Relaxed structures from a DFT study of an O vacancy near the interface of amorphous HfO2 on amorphous Al2O3

They can include metastable forms and reference structures, such as a clean host or a free molecule. Learned potentials proposed many of the starting structures, and made any amorphous part.

A periodic cell (Al52Hf40O157), relaxed in r2SCAN:
249
Lattice="11 0 0 0 11 0 0 0 23.3476" pbc="T T T"
Al 7.788 5.715 0.013
Al 3.31 7.153 0.014
O 0.775 4.5 0.19
Hf 0.068 6.532 0.248
Hf 1.188 9.487 0.337
Hf 4.709 2.28 0.438
O 9.681 3.061 0.515
O 3.775 5.439 0.495
O 2.403 0.167 0.56
O 7.106 7.238 0.639
Hf 8.183 1.829 0.82
Hf 4.511 9.983 0.98
Hf 8.06 8.926 1.091
O 1.744 7.583 1.159
O 10.04 8.192 1.152
O 4.415 7.83 1.325
O 8.592 10.96 1.482
O 7.496 4.963 1.618
O 1.02 1.993 1.714
Hf 5.351 5.808 1.832
O 6.311 9.815 1.793
O 5.069 3.743 1.946
O 4.427 1.133 2.009
O 10.233 5.618 2.052
Hf 0.088 3.79 2.239
O 0.899 9.776 2.366
O 7.082 1.76 2.638
O 3.449 9.928 2.679
Hf 2.368 0.72 2.759
Hf 2.854 7.998 3.064
Hf 10.63 8.268 3.143
O 3.76 6.216 3.194
O 8.422 8.996 3.171
Hf 8.391 5.238 3.396
Hf 7.351 10.868 3.375
O 6.527 6.432 3.492
O 9.543 3.471 3.562
Hf 5.283 2.655 3.673
O 1.156 7.078 3.697
O 3.469 1.84 4.115
O 9.396 6.935 4.186
O 1.257 0.801 4.421
O 7.031 3.917 4.352
Hf 2.418 5.103 4.386
O 8.949 0.488 4.484
O 4.423 4.282 4.55
Hf 7.43 7.892 4.739
O 6.302 9.688 4.697
Hf 8.371 2.439 5.039
O 3.212 8.43 4.969
O 10.783 9.097 4.975
O 6.435 1.498 5.134
O 1.807 3.49 5.44
Hf 10.764 0.066 5.479
Hf 5.686 5.494 5.669
O 7.739 5.968 5.68
O 5.705 7.505 5.875
O 1.462 6.04 6.038
Hf 4.623 9.259 6.014
O 4.134 0.221 6.053
Hf 2.614 1.625 6.06
O 10.271 2.017 6.142
O 10.131 5.123 6.116
Hf 10.612 7.183 6.094
O 8.525 8.603 6.211
O 1.409 0.016 6.819
O 4.3 2.775 6.869
O 8.149 3.172 6.863
O 3.958 5.579 6.879
Hf 0.695 4.153 7.012
Hf 5.613 1.226 7.189
O 0.963 8.188 7.332
O 9.905 10.596 7.412
O 7.716 0.833 7.504
O 6.379 4.97 7.538
Hf 8.473 5.105 7.466
Hf 7.918 9.839 7.583
Hf 2.619 6.92 7.73
O 5.874 10.101 7.654
O 1.635 2.453 7.79
O 9.604 6.953 7.831
O 3.719 8.68 7.86
Hf 9.433 1.796 8.057
O 10.098 3.801 8.381
Hf 4.751 4.155 8.438
O 1.474 5.355 8.441
Hf 0.667 9.928 8.361
O 3.868 0.787 8.639
O 5.913 2.453 8.829
O 0.016 0.84 9.344
O 4.088 5.944 9.388
O 8.376 9.232 9.368
Hf 4.297 9.934 9.436
O 8.418 5.485 9.518
Hf 2.22 1.676 9.6
O 3.184 3.538 9.671
O 2.134 10.343 9.746
O 2.17 7.326 9.942
Hf 9.437 7.338 9.859
O 10.973 8.716 9.916
O 8.852 2.196 9.962
O 5.791 8.47 10.034
Hf 2.165 5.254 10.341
O 5.888 10.992 10.371
Hf 9.59 4.049 10.505
O 0.783 3.775 10.551
Hf 5.575 1.986 10.784
O 5.608 4.035 10.804
Hf 4.568 7.144 10.935
O 10.555 6.057 11.001
Hf 7.249 9.629 11.063
O 3.714 1.499 11.214
O 3.64 8.962 11.245
Hf 10.21 0.831 11.269
Hf 1.522 8.889 11.351
O 8.393 7.881 11.495
O 1.29 1.443 11.574
O 8.278 0.269 11.751
O 8.273 4.448 12.041
O 3.201 5.97 12.036
O 10.158 2.679 12.098
Al 6.536 4.752 12.059
O 6.17 6.505 12.052
O 10.986 10.117 12.103
Al 0.865 3.162 12.222
O 6.48 2.078 12.632
Al 2.754 1.207 12.707
Al 10.75 6.275 12.766
O 1.114 7.457 12.845
Al 7.511 7.344 12.982
O 6.84 9.102 12.998
O 0.641 4.767 13.09
O 2.132 10.461 13.212
Al 8.134 1.342 13.294
O 2.244 2.905 13.35
O 4.258 0.646 13.626
O 9.082 6.339 13.567
Al 2.736 6.625 13.647
O 9.824 0.725 13.689
O 6.593 4.583 13.853
Al 0.34 10.67 13.871
Al 8.382 4.544 13.973
O 3.552 8.204 13.999
Al 5.638 1.567 14.137
O 8.64 2.809 14.284
Al 3.587 10.028 14.253
O 7.025 0.494 14.501
O 4.376 5.869 14.488
Al 1.527 4.084 14.669
O 6.763 7.295 14.742
Al 6.839 9.733 14.661
O 0.87 1.2 14.886
Al 10.221 2.108 14.912
Al 4.908 7.534 15.02
Al 5.391 4.608 15.122
O 1.945 5.837 15.075
O 10.832 9.63 15.213
O 10.84 3.804 15.343
O 5.188 9.505 15.298
O 5.233 2.794 15.374
O 8.229 9.181 15.611
O 8.433 5.189 15.798
O 3.083 10.819 15.771
Al 8.21 7.302 15.89
Al 2.2 1.347 16.032
O 2.415 3.201 15.983
O 9.982 7.072 16.215
O 9.659 1.209 16.33
Al 9.334 10.411 16.348
Al 10.253 5.176 16.436
Al 0.061 8.446 16.503
O 4.307 7.344 16.683
Al 2.286 6.253 16.813
O 5.856 4.884 16.874
Al 4.352 10.304 16.995
Al 5.518 2.39 17.147
O 1.629 7.915 17.151
Al 7.64 4.653 17.327
O 5.316 0.718 17.355
O 7.258 2.844 17.357
O 0.737 5.494 17.353
O 7.361 7.169 17.484
Al 8.523 1.649 17.569
O 10.354 9.688 17.635
O 8.022 10.971 17.606
O 2.495 1.55 17.742
Al 2.546 3.388 17.778
Al 5.615 7.62 17.814
O 9.604 4.375 17.947
O 3.203 5.174 17.905
O 5.522 9.335 18.029
O 2.961 10.07 18.192
O 4.424 3.163 18.411
Al 4.917 4.977 18.453
Al 2.122 8.656 18.682
Al 6.864 10.263 18.689
O 1.18 3.535 18.954
Al 0.17 5.033 19.028
O 9.139 2.049 19.142
O 7.625 5.124 19.066
Al 2.696 0.506 19.242
O 5.329 6.579 19.177
Al 10.7 10.374 19.238
Al 8.01 6.978 19.268
O 9.727 6.894 19.518
O 7.649 8.871 19.502
O 0.866 0.631 19.555
Al 8.83 3.841 19.594
O 0.691 8.988 19.681
O 3.07 7.915 19.937
O 1.122 6.254 19.956
O 6.712 0.433 20.094
Al 1.016 2.3 20.208
O 2.769 1.987 20.286
O 5.371 4.437 20.279
Al 3.996 3.207 20.384
O 9.463 10.779 20.404
Al 8.274 1.279 20.54
Al 0.013 7.557 20.461
O 3.79 10.641 20.532
O 10.279 4.229 20.559
Al 2.698 6.304 20.769
O 7.853 3.045 20.873
Al 5.734 6.093 20.991
O 7.271 6.984 21
O 2.992 4.526 21.112
Al 3.986 8.889 21.139
Al 7.255 8.723 21.21
Al 5.291 0.308 21.254
O 5.085 2.244 21.424
O 5.669 9.375 21.545
Al 6.399 3.493 21.655
O 4.329 6.971 21.717
O 0.499 2.413 21.922
O 0.087 8.089 22.177
Al 9.541 10.624 22.152
O 8.469 1.002 22.318
Al 10.386 3.86 22.372
O 6.405 5.101 22.428
O 1.941 6.335 22.417
O 8.394 9.297 22.443
O 9.454 5.533 22.748
O 3.108 8.969 22.776
Al 2.515 4.555 22.89
O 0.066 10.958 22.926
O 5.162 0.387 23.033
O 2.841 2.794 23.229
Al 1.356 1.574 23.311
O 6.637 2.723 23.311

A periodic cell (Al52Hf40O157, charge +1, net moment 1 μB), relaxed in r2SCAN:
249
Lattice="11 0 0 0 11 0 0 0 23.3476" pbc="T T T"
O 0.779 4.501 0.153
Hf 0.087 6.541 0.225
Hf 1.212 9.493 0.331
Hf 4.721 2.304 0.442
O 2.429 0.168 0.549
O 9.717 3.068 0.543
O 3.771 5.44 0.513
O 7.12 7.244 0.648
Hf 8.18 1.827 0.818
Hf 4.54 9.984 0.948
Hf 8.088 8.925 1.092
O 1.758 7.582 1.153
O 10.064 8.184 1.161
O 4.432 7.818 1.315
O 8.606 10.973 1.481
O 7.534 4.972 1.609
O 1.055 1.986 1.708
Hf 5.377 5.817 1.824
O 6.331 9.816 1.782
O 4.424 1.168 2.017
O 5.092 3.766 1.96
Hf 10.988 3.725 2.133
O 10.285 5.617 2.065
O 0.938 9.777 2.367
O 7.073 1.759 2.625
O 3.487 9.932 2.645
Hf 2.383 0.706 2.763
Hf 2.911 7.993 3.021
Hf 10.71 8.229 3.14
O 8.443 9.013 3.166
O 3.865 6.234 3.266
Hf 8.414 5.247 3.385
Hf 7.382 10.875 3.361
O 9.547 3.445 3.533
O 6.574 6.44 3.501
Hf 5.286 2.639 3.668
O 1.242 7.045 3.68
O 3.467 1.849 4.127
O 9.413 6.94 4.181
O 1.253 0.838 4.431
O 7.086 3.951 4.357
O 8.951 0.523 4.498
O 4.492 4.241 4.616
Hf 2.627 5.288 4.711
Hf 7.439 7.933 4.723
O 6.33 9.735 4.705
O 3.204 8.492 4.92
O 10.798 9.105 4.947
Hf 8.368 2.465 5.073
O 6.427 1.547 5.153
O 1.836 3.574 5.438
Hf 10.764 0.065 5.475
Hf 5.717 5.546 5.635
O 7.737 6.039 5.739
O 5.742 7.576 5.868
Hf 4.607 9.273 6.005
O 4.132 0.257 6.061
Hf 2.603 1.643 6.069
O 10.015 5.087 6.125
O 1.268 6.09 6.078
Hf 10.453 7.198 6.115
O 10.264 2.063 6.169
O 8.573 8.606 6.202
O 3.744 5.905 6.388
O 1.397 0.022 6.823
O 8.074 3.161 6.915
O 4.317 2.819 6.994
Hf 0.605 4.127 6.989
Hf 5.614 1.226 7.189
O 0.857 8.223 7.336
O 9.883 10.614 7.402
O 7.705 0.808 7.492
O 6.24 5.011 7.515
Hf 8.395 5.093 7.5
Hf 7.9 9.823 7.581
Hf 2.476 6.988 7.688
O 5.856 10.101 7.661
O 1.607 2.449 7.779
O 3.667 8.695 7.822
O 9.531 6.926 7.871
Hf 9.404 1.786 8.081
O 10.052 3.799 8.404
O 1.5 5.295 8.38
Hf 0.625 9.96 8.382
O 3.851 0.772 8.641
Hf 4.867 4.015 8.647
O 5.986 2.339 8.924
O 4.108 5.899 9.29
O 10.992 0.838 9.354
O 8.375 9.247 9.372
Hf 4.269 9.91 9.414
O 8.355 5.463 9.545
Hf 2.211 1.663 9.593
O 3.161 3.515 9.677
O 2.116 10.341 9.75
O 2.144 7.299 9.864
Hf 9.413 7.329 9.88
O 10.956 8.704 9.926
O 8.841 2.173 9.987
O 5.795 8.443 9.999
Hf 2.155 5.24 10.286
O 5.842 10.93 10.409
O 0.765 3.786 10.545
Hf 9.57 4.041 10.521
O 5.61 3.977 10.785
Hf 5.615 1.876 10.883
Hf 4.576 7.104 10.862
O 10.521 6.044 11.003
Hf 7.239 9.603 11.074
O 3.721 1.496 11.218
O 3.623 8.905 11.198
Hf 10.189 0.835 11.295
Hf 1.506 8.878 11.346
O 8.366 7.864 11.501
O 1.29 1.446 11.565
O 8.238 0.27 11.768
O 3.198 5.966 11.982
O 6.152 6.47 12.026
O 10.163 2.685 12.108
O 8.249 4.416 12.052
Al 6.516 4.72 12.067
O 10.985 10.114 12.103
Al 0.872 3.168 12.216
Al 2.75 1.204 12.708
O 6.479 2.084 12.702
Al 10.742 6.263 12.769
O 1.11 7.444 12.818
Al 7.484 7.314 12.985
O 6.82 9.08 13.001
O 0.645 4.766 13.09
O 2.136 10.453 13.205
Al 8.128 1.323 13.336
O 2.248 2.901 13.347
O 4.268 0.631 13.615
O 9.068 6.322 13.56
Al 2.743 6.608 13.615
O 9.829 0.721 13.679
O 6.58 4.569 13.861
Al 0.346 10.661 13.874
Al 8.371 4.528 13.984
O 3.546 8.192 13.986
Al 5.63 1.539 14.192
O 8.639 2.795 14.303
Al 3.587 10.016 14.252
O 7.022 0.465 14.529
O 4.373 5.851 14.466
Al 1.529 4.087 14.668
O 6.753 7.284 14.742
Al 6.833 9.7 14.67
O 0.875 1.193 14.884
Al 10.231 2.105 14.916
Al 4.894 7.518 15.012
Al 5.378 4.594 15.133
O 1.952 5.839 15.061
O 10.832 9.621 15.209
O 10.842 3.8 15.339
O 5.179 9.488 15.301
O 5.225 2.776 15.408
O 8.23 9.163 15.615
O 8.432 5.186 15.798
O 3.099 10.83 15.766
Al 8.213 7.286 15.887
Al 2.203 1.35 16.032
O 2.417 3.202 15.979
O 9.987 7.062 16.207
O 9.665 1.198 16.327
Al 10.262 5.175 16.432
Al 9.329 10.399 16.354
Al 0.064 8.437 16.5
O 4.296 7.317 16.675
Al 2.309 6.258 16.8
O 5.856 4.883 16.877
Al 4.351 10.301 16.998
O 1.634 7.914 17.147
Al 5.527 2.377 17.177
Al 7.64 4.659 17.33
O 0.755 5.489 17.34
O 5.341 0.699 17.391
O 7.265 2.845 17.369
O 7.36 7.16 17.48
Al 8.533 1.647 17.568
O 10.356 9.677 17.634
O 8.027 10.97 17.611
O 2.514 1.554 17.741
Al 2.551 3.393 17.773
Al 5.612 7.607 17.803
O 9.615 4.384 17.947
O 3.211 5.169 17.906
O 5.514 9.319 18.021
O 2.962 10.072 18.19
O 4.432 3.159 18.426
Al 4.923 4.973 18.457
Al 2.126 8.657 18.678
Al 6.841 10.277 18.676
O 1.19 3.531 18.951
Al 0.186 5.031 19.012
O 9.148 2.055 19.141
O 7.631 5.128 19.071
Al 2.704 0.507 19.241
O 5.334 6.578 19.178
Al 10.704 10.373 19.231
Al 8.006 6.99 19.267
O 0.872 0.632 19.544
O 9.721 6.916 19.518
O 7.623 8.879 19.502
Al 8.839 3.848 19.588
O 0.701 8.995 19.683
O 1.124 6.259 19.947
O 3.079 7.919 19.933
O 6.72 0.438 20.103
Al 1.021 2.296 20.2
O 2.773 1.982 20.297
O 5.384 4.438 20.283
Al 4.002 3.205 20.38
Al 0.016 7.564 20.45
O 9.471 10.782 20.402
Al 8.286 1.282 20.537
O 10.292 4.238 20.548
O 3.809 10.644 20.529
Al 2.704 6.307 20.752
O 7.874 3.055 20.885
Al 5.742 6.098 20.988
O 7.279 6.991 21.015
O 3.001 4.532 21.102
Al 3.998 8.893 21.132
Al 7.258 8.736 21.214
Al 5.301 0.323 21.26
O 5.094 2.253 21.429
Al 6.408 3.503 21.647
O 5.673 9.384 21.585
O 4.338 6.973 21.715
O 0.498 2.409 21.918
Al 9.56 10.629 22.147
O 0.093 8.09 22.172
O 8.498 1.019 22.323
Al 10.402 3.869 22.339
O 6.4 5.107 22.438
O 1.954 6.341 22.407
O 8.408 9.307 22.446
O 9.464 5.522 22.75
O 3.122 8.969 22.772
Al 2.526 4.56 22.875
O 0.085 10.959 22.926
O 5.188 0.417 23.042
O 2.853 2.802 23.221
Al 1.388 1.571 23.294
O 6.653 2.738 23.311
Al 7.795 5.731 23.341
Al 3.327 7.149 23.343

A periodic cell (Al52Hf40O157, charge +2), relaxed in r2SCAN:
249
Lattice="11 0 0 0 11 0 0 0 23.3476" pbc="T T T"
Al 7.784 5.722 0.012
O 0.755 4.468 0.1
Hf 0.097 6.524 0.191
Hf 1.197 9.479 0.323
Hf 4.704 2.323 0.441
O 9.65 3.044 0.506
O 3.744 5.421 0.511
O 2.399 0.174 0.566
O 7.068 7.215 0.68
Hf 8.113 1.771 0.816
Hf 4.531 9.99 0.935
Hf 8.067 8.892 1.103
O 1.733 7.548 1.155
O 10.027 8.11 1.167
O 4.406 7.814 1.314
O 8.584 10.944 1.486
O 7.603 4.971 1.643
O 1.09 2.065 1.723
Hf 5.375 5.826 1.82
O 6.309 9.809 1.77
O 4.399 1.183 2.011
Hf 10.821 3.65 1.984
O 5.1 3.778 1.973
O 10.475 5.606 2.101
O 0.96 9.692 2.368
O 7.032 1.733 2.619
O 3.504 9.937 2.661
Hf 2.4 0.7 2.765
Hf 2.919 7.991 2.996
Hf 10.755 8.093 3.111
O 3.852 6.211 3.236
O 8.4 8.988 3.164
Hf 7.354 10.848 3.368
O 9.497 3.393 3.48
Hf 8.375 5.223 3.467
O 6.555 6.418 3.518
Hf 5.286 2.658 3.686
O 1.306 6.939 3.702
O 3.448 1.891 4.112
O 9.409 6.918 4.169
O 1.249 0.827 4.413
O 7.076 3.925 4.392
O 8.937 0.476 4.492
O 4.513 4.277 4.647
Hf 7.434 7.931 4.726
O 6.302 9.713 4.703
Hf 2.715 5.421 4.839
O 3.237 8.403 4.915
O 10.828 9.048 4.899
O 6.415 1.524 5.149
Hf 8.363 2.412 5.085
O 1.81 3.675 5.335
Hf 10.766 0.018 5.458
Hf 5.755 5.538 5.688
O 7.759 6.017 5.721
O 5.762 7.57 5.909
O 4.102 0.254 6.044
Hf 2.592 1.653 6.044
Hf 4.6 9.266 6.014
O 10.25 2.026 6.133
O 10.037 5.106 6.105
O 1.283 6.15 6.15
Hf 10.455 7.226 6.131
O 8.584 8.614 6.186
O 3.776 5.915 6.478
O 1.389 0.031 6.806
O 8.09 3.162 6.907
O 4.317 2.832 6.983
Hf 0.627 4.161 6.98
Hf 5.592 1.226 7.202
O 0.841 8.259 7.363
O 9.882 10.615 7.393
O 7.7 0.814 7.482
Hf 8.431 5.086 7.513
O 6.277 5.016 7.557
Hf 7.897 9.827 7.576
O 5.851 10.103 7.645
O 1.625 2.477 7.728
Hf 2.45 7.027 7.771
O 3.661 8.713 7.834
O 9.525 6.936 7.872
Hf 9.411 1.788 8.065
O 10.069 3.805 8.379
O 1.511 5.285 8.402
Hf 0.625 9.994 8.4
O 3.85 0.777 8.627
Hf 4.863 4.032 8.661
O 5.977 2.349 8.921
O 0.008 0.869 9.341
O 4.1 5.92 9.319
O 8.373 9.252 9.363
Hf 4.272 9.919 9.431
O 8.381 5.461 9.548
Hf 2.214 1.684 9.588
O 3.16 3.526 9.682
O 2.123 10.358 9.76
O 2.089 7.306 9.868
Hf 9.43 7.339 9.887
O 10.946 8.742 9.938
O 8.851 2.181 9.973
O 5.8 8.454 10.005
Hf 2.139 5.248 10.318
O 5.854 10.94 10.398
O 0.77 3.766 10.537
Hf 9.58 4.038 10.524
O 5.615 3.986 10.783
Hf 5.622 1.882 10.884
Hf 4.607 7.104 10.888
O 10.55 6.046 10.996
Hf 7.248 9.61 11.074
O 3.725 1.493 11.201
O 3.621 8.895 11.192
Hf 10.194 0.839 11.296
Hf 1.504 8.894 11.364
O 8.382 7.872 11.5
O 1.299 1.442 11.558
O 8.243 0.281 11.763
O 3.205 5.983 11.984
O 6.18 6.467 12.031
O 10.171 2.684 12.111
O 8.262 4.411 12.052
Al 6.529 4.712 12.072
O 10.986 10.125 12.112
Al 0.882 3.159 12.216
Al 2.759 1.2 12.7
O 6.484 2.094 12.7
Al 10.754 6.264 12.767
O 1.113 7.453 12.822
Al 7.505 7.318 12.989
O 6.831 9.082 12.999
O 0.673 4.77 13.069
O 2.142 10.451 13.203
Al 8.134 1.328 13.34
O 2.259 2.895 13.343
O 4.281 0.626 13.594
O 9.082 6.318 13.554
Al 2.749 6.616 13.619
O 9.832 0.726 13.68
O 6.587 4.565 13.865
Al 0.349 10.669 13.883
Al 8.38 4.529 13.99
O 3.559 8.196 13.981
Al 5.634 1.54 14.188
Al 3.6 10.019 14.249
O 8.642 2.797 14.308
O 7.025 0.467 14.526
O 4.381 5.851 14.461
Al 1.539 4.093 14.661
O 6.763 7.288 14.741
Al 6.839 9.701 14.669
O 0.88 1.198 14.885
Al 10.235 2.11 14.918
Al 4.903 7.516 15.01
Al 5.38 4.589 15.132
O 1.959 5.845 15.057
O 10.835 9.627 15.214
O 10.847 3.812 15.322
O 5.185 9.489 15.303
O 5.227 2.766 15.415
O 8.233 9.169 15.62
O 8.435 5.191 15.796
O 3.121 10.852 15.759
Al 8.213 7.296 15.897
Al 2.211 1.361 16.028
O 2.422 3.211 15.975
O 9.988 7.066 16.209
O 9.672 1.203 16.331
Al 10.268 5.183 16.422
Al 9.333 10.403 16.359
Al 0.066 8.44 16.5
O 4.287 7.307 16.671
Al 2.327 6.268 16.795
O 5.856 4.886 16.875
Al 4.355 10.307 16.997
O 1.636 7.917 17.148
Al 5.535 2.37 17.185
Al 7.64 4.668 17.325
O 0.767 5.489 17.327
O 5.364 0.689 17.432
O 7.27 2.85 17.371
O 7.352 7.162 17.483
Al 8.536 1.651 17.567
O 10.356 9.674 17.637
O 8.034 10.974 17.619
O 2.53 1.564 17.738
Al 2.553 3.402 17.766
Al 5.601 7.604 17.804
O 9.622 4.395 17.943
O 3.215 5.171 17.914
O 5.499 9.312 18.017
O 2.961 10.08 18.183
O 4.441 3.16 18.434
Al 4.931 4.974 18.457
Al 2.126 8.666 18.672
Al 6.813 10.3 18.661
O 1.192 3.53 18.947
Al 0.194 5.028 18.991
O 9.139 2.064 19.147
O 7.629 5.132 19.069
Al 2.707 0.511 19.234
O 5.329 6.578 19.184
Al 10.701 10.375 19.229
Al 7.988 7.006 19.271
O 0.871 0.633 19.528
O 9.698 6.957 19.532
O 7.585 8.893 19.507
Al 8.834 3.856 19.578
O 0.71 9.008 19.689
O 1.112 6.269 19.935
O 3.08 7.924 19.928
O 6.713 0.447 20.109
Al 1.021 2.287 20.185
O 2.771 1.98 20.304
O 5.398 4.437 20.292
Al 4.009 3.2 20.364
Al 0.011 7.58 20.44
O 9.476 10.786 20.413
Al 8.283 1.28 20.539
O 10.291 4.265 20.522
O 3.808 10.644 20.531
Al 2.7 6.31 20.723
O 7.91 3.07 20.924
Al 5.735 6.099 20.996
O 7.266 6.994 21.027
O 3.003 4.535 21.073
Al 3.991 8.898 21.133
Al 7.239 8.742 21.218
Al 5.296 0.331 21.263
O 5.095 2.257 21.427
Al 6.411 3.507 21.643
O 5.658 9.39 21.624
O 4.328 6.974 21.719
O 0.463 2.393 21.9
O 0.1 8.106 22.175
Al 9.545 10.612 22.155
O 8.458 0.987 22.328
Al 10.376 3.87 22.274
O 1.945 6.33 22.388
O 6.385 5.104 22.462
O 8.402 9.282 22.457
Al 2.519 4.553 22.833
O 9.45 5.499 22.766
O 3.1 8.967 22.778
O 5.175 0.437 23.05
O 0.059 10.964 22.961
O 2.837 2.798 23.194
Al 1.386 1.575 23.278
O 6.633 2.744 23.317
Al 3.318 7.134 23.331

A periodic cell (Al52Hf40O157, charge +2), relaxed in r2SCAN:
249
Lattice="11 0 0 0 11 0 0 0 23.3476" pbc="T T T"
Hf 0.104 6.377 0.188
Hf 1.202 9.312 0.295
O 3.813 5.25 0.448
O 2.442 0.018 0.494
Hf 4.567 2.403 0.494
O 9.577 2.827 0.633
O 7.305 7.18 0.643
Hf 7.908 1.822 0.672
Hf 4.665 9.838 0.687
O 1.81 7.403 1.14
O 10.285 8.495 1.121
Hf 8.215 8.802 1.051
O 4.537 7.654 1.237
O 6.579 9.967 1.481
O 1.007 1.722 1.583
O 7.49 4.84 1.551
O 8.995 0.394 1.783
Hf 5.389 5.728 1.895
O 10.161 6.106 2.043
O 4.145 1.359 2.08
O 5.025 3.748 2.106
O 1.285 9.518 2.425
O 6.778 1.645 2.526
O 3.797 9.873 2.454
Hf 10.292 1.736 2.587
Hf 2.349 0.45 2.669
Hf 2.999 8.002 2.921
Hf 10.805 7.919 3.068
O 8.431 9.019 3.101
Hf 8.573 5.2 3.19
Hf 7.382 10.876 3.312
O 3.98 6.234 3.35
O 6.731 6.422 3.445
O 9.472 3.324 3.53
Hf 5.016 2.481 3.71
O 1.425 6.844 3.68
O 0.588 0.782 3.858
O 3.149 1.656 4.225
O 9.396 6.906 4.268
O 8.941 0.7 4.393
O 7.263 4.192 4.547
O 4.479 4.157 4.695
Hf 7.443 7.953 4.694
O 6.335 9.814 4.65
Hf 2.657 5.384 4.816
O 3.167 8.723 4.773
O 10.85 9.008 4.847
O 6.362 1.713 5.198
Hf 8.282 2.592 5.231
O 1.842 3.629 5.481
Hf 10.689 10.942 5.455
Hf 5.76 5.567 5.617
O 5.623 7.616 5.625
O 7.656 6.344 6.039
Hf 4.573 9.324 5.958
O 4.2 0.324 6.088
O 1.198 6.138 6.127
Hf 10.38 7.246 6.147
O 8.605 8.798 6.108
O 10.225 2.101 6.197
O 9.931 5.121 6.192
Hf 2.701 1.761 6.28
O 3.725 6.009 6.379
O 1.368 0.093 6.595
Hf 0.546 4.164 7
O 4.297 2.85 7.084
O 8.034 3.212 7.097
Hf 5.654 1.25 7.235
O 0.844 8.304 7.33
O 7.742 0.825 7.422
O 9.909 10.639 7.437
O 6.166 5.007 7.512
Hf 8.336 5.182 7.576
Hf 7.913 9.845 7.606
Hf 2.413 7.037 7.729
O 5.875 10.123 7.661
O 1.541 2.482 7.846
O 3.643 8.74 7.777
O 9.49 7.046 7.92
Hf 9.437 1.823 8.108
O 1.506 5.296 8.386
Hf 0.658 10.019 8.388
O 10.06 3.837 8.464
O 3.775 0.798 8.602
Hf 4.882 4.048 8.75
O 5.978 2.328 8.981
O 4.103 5.936 9.332
O 0.009 0.869 9.38
O 8.376 9.3 9.415
Hf 4.252 9.928 9.4
O 8.351 5.522 9.601
Hf 2.177 1.723 9.669
O 3.149 3.556 9.711
O 2.078 7.331 9.841
O 2.123 10.377 9.763
Hf 9.429 7.387 9.921
O 10.959 8.794 9.895
O 8.847 2.182 10.021
O 5.788 8.458 9.992
Hf 2.116 5.274 10.308
O 5.802 10.94 10.406
O 0.775 3.765 10.561
Hf 9.571 4.055 10.551
O 5.608 3.982 10.82
Hf 5.611 1.869 10.935
Hf 4.594 7.122 10.896
O 10.554 6.068 11.006
Hf 7.212 9.618 11.09
O 3.704 1.517 11.233
O 3.612 8.915 11.177
Hf 10.156 0.852 11.324
Hf 1.498 8.909 11.363
O 8.377 7.904 11.535
O 1.269 1.44 11.609
O 8.193 0.294 11.783
O 3.181 5.996 11.973
O 6.166 6.475 12.04
O 10.16 2.704 12.14
O 8.243 4.416 12.078
Al 6.513 4.724 12.104
O 10.96 10.116 12.107
Al 0.87 3.175 12.242
Al 2.734 1.202 12.732
O 6.459 2.092 12.746
Al 10.737 6.278 12.786
O 1.098 7.466 12.824
Al 7.489 7.324 13.002
O 6.785 9.08 13.008
O 0.655 4.785 13.085
O 2.126 10.427 13.191
Al 8.099 1.316 13.37
O 2.252 2.912 13.356
O 4.256 0.615 13.609
O 9.061 6.324 13.571
Al 2.724 6.602 13.615
O 9.807 0.714 13.674
O 6.569 4.556 13.887
Al 0.327 10.649 13.873
Al 8.361 4.517 14.011
O 3.551 8.176 13.96
Al 5.606 1.521 14.217
Al 3.581 9.995 14.243
O 8.617 2.781 14.328
O 4.358 5.822 14.449
O 6.998 0.45 14.554
Al 1.519 4.092 14.672
O 6.739 7.276 14.744
Al 6.811 9.683 14.683
O 0.868 1.182 14.854
Al 10.22 2.096 14.913
Al 4.881 7.489 14.996
Al 5.356 4.57 15.148
O 1.938 5.84 15.061
O 10.818 9.613 15.207
O 10.823 3.796 15.319
O 5.154 9.473 15.303
O 5.195 2.744 15.436
O 8.217 9.146 15.611
O 8.413 5.174 15.81
O 3.088 10.821 15.754
Al 8.203 7.268 15.888
Al 2.183 1.335 16.018
O 2.392 3.185 15.968
O 9.976 7.04 16.195
O 9.672 1.183 16.33
Al 10.241 5.159 16.433
Al 9.307 10.385 16.357
Al 0.044 8.416 16.487
O 4.266 7.281 16.65
Al 2.288 6.244 16.801
O 5.845 4.876 16.881
Al 4.313 10.273 16.997
O 1.608 7.894 17.143
Al 5.513 2.331 17.195
O 0.737 5.454 17.329
O 7.239 2.829 17.372
Al 7.63 4.647 17.357
O 5.353 0.643 17.454
O 7.35 7.148 17.478
Al 8.524 1.644 17.556
O 10.319 9.633 17.627
O 8.003 10.97 17.595
O 2.512 1.526 17.721
Al 2.523 3.369 17.75
Al 5.591 7.577 17.769
O 3.183 5.146 17.902
O 9.585 4.362 17.95
O 5.459 9.277 18
O 2.922 10.049 18.182
O 4.392 3.126 18.399
Al 4.893 4.952 18.437
Al 6.746 10.317 18.618
Al 2.092 8.631 18.674
O 1.16 3.477 18.912
Al 0.17 4.97 19.002
O 9.097 2.041 19.145
O 7.619 5.118 19.107
O 5.32 6.558 19.142
Al 2.652 0.478 19.224
Al 10.669 10.33 19.212
Al 7.982 7.023 19.259
O 0.822 0.601 19.486
O 9.689 6.928 19.501
O 7.542 8.927 19.487
Al 8.82 3.826 19.627
O 0.679 8.97 19.699
O 1.105 6.218 19.907
O 3.068 7.879 19.9
O 6.661 0.403 20.11
Al 0.935 2.26 20.172
O 5.343 4.419 20.229
O 2.702 1.928 20.297
Al 3.946 3.154 20.305
Al 0.004 7.509 20.429
O 9.443 10.781 20.378
Al 8.227 1.24 20.516
O 3.805 10.585 20.525
O 10.3 4.154 20.556
Al 2.699 6.255 20.687
O 7.852 3.005 20.933
Al 5.77 6.088 20.911
O 2.964 4.476 21.011
O 7.261 7.046 20.981
Al 3.997 8.828 21.106
Al 7.226 8.782 21.208
Al 5.234 0.38 21.262
O 5.059 2.227 21.316
Al 6.326 3.514 21.56
O 4.371 6.928 21.654
O 5.636 9.379 21.769
O 0.382 2.255 21.888
Al 9.576 10.604 22.101
O 0.097 7.944 22.16
O 8.361 0.88 22.325
O 6.431 5.127 22.327
Al 10.37 3.732 22.419
O 2.023 6.29 22.351
O 8.448 9.272 22.426
O 3.135 8.84 22.748
Al 2.465 4.487 22.77
O 9.438 5.362 22.771
O 0.111 10.841 22.88
O 5.119 0.527 23.073
O 2.748 2.711 23.119
Al 1.366 1.414 23.18
O 6.449 2.866 23.263
O 0.751 4.463 23.315
Al 7.794 5.623 23.302
Al 3.396 6.992 23.285
